Relaxed surfaces of TiTa3S6 (P6322)

Miller indices refer to the conventional cell with roughly a = 5.7 Å, c = 12.3 Å. A slab's termination, or an adsorbate's site, needn't be the most stable one. Unless it was free, the lattice is the bulk crystal's, which may come from another functional.

A (0001) slab (24 S, 12 Ta and 4 Ti atoms, net moment 5.1 μB), relaxed in r2SCAN+rVV10:
40
Lattice="5.7354 0 0 -0.0029 9.9322 0 0 0 27.4083" pbc="T T F"
Ti 0.017 6.626 7.618
S 3.829 0.012 9.015
S 0.955 1.648 9.022
S 3.817 3.304 9.016
S 0.966 4.961 9.038
S 3.827 6.612 9.035
S 0.953 8.294 9.042
Ta 5.717 0.022 10.599
Ta 2.863 1.653 10.587
Ta 5.722 3.291 10.574
Ta 2.888 4.949 10.603
Ta 2.89 8.295 10.581
Ta 0.005 6.621 10.65
S 3.826 0.014 12.183
S 0.962 1.653 12.176
S 3.825 3.299 12.175
S 0.972 4.952 12.172
S 3.815 6.614 12.182
S 0.962 8.301 12.171
Ti 0.004 3.311 13.704
Ti 2.86 8.278 13.705
S 4.785 1.646 15.227
S 1.903 3.334 15.239
S 4.776 4.979 15.227
S 1.903 6.617 15.233
S 4.775 8.265 15.235
S 1.892 9.916 15.239
Ta 2.86 1.655 16.759
Ta 5.71 3.328 16.829
Ta 2.884 4.988 16.811
Ta 0.003 6.619 16.822
Ta 2.878 8.256 16.836
Ta 5.71 9.915 16.807
S 4.774 1.645 18.375
S 1.912 3.327 18.367
S 4.773 4.977 18.394
S 1.91 6.613 18.389
S 4.783 8.269 18.394
S 1.898 9.926 18.372
Ti 2.848 1.66 19.791

A (0001) slab (12 S, 6 Ta and 2 Ti atoms, net moment 3.3 μB), relaxed in r2SCAN+rVV10 with the first 10 atoms held:
20
Lattice="5.7339 0 0 -2.867 4.9674 0 0 0 25.861" pbc="T T F"
Ta 5.728 0 10.577
Ta 2.861 1.659 10.598
Ta -0.006 3.308 10.557
S 0.955 4.966 12.15
S 0.945 1.649 12.151
S 3.812 3.32 12.157
Ti 0 3.31 13.704
S -0.945 1.649 15.257
S 1.922 3.32 15.251
S -0.955 4.966 15.258
Ti 2.867 1.656 7.522
S 0.945 1.647 8.996
S 3.815 3.321 8.999
S 0.958 4.965 9
Ta 0.003 0.003 16.838
Ta 2.873 1.66 16.832
Ta 0.006 3.31 16.855
S 1.915 0.008 18.383
S 4.777 1.653 18.387
S 1.923 3.314 18.385
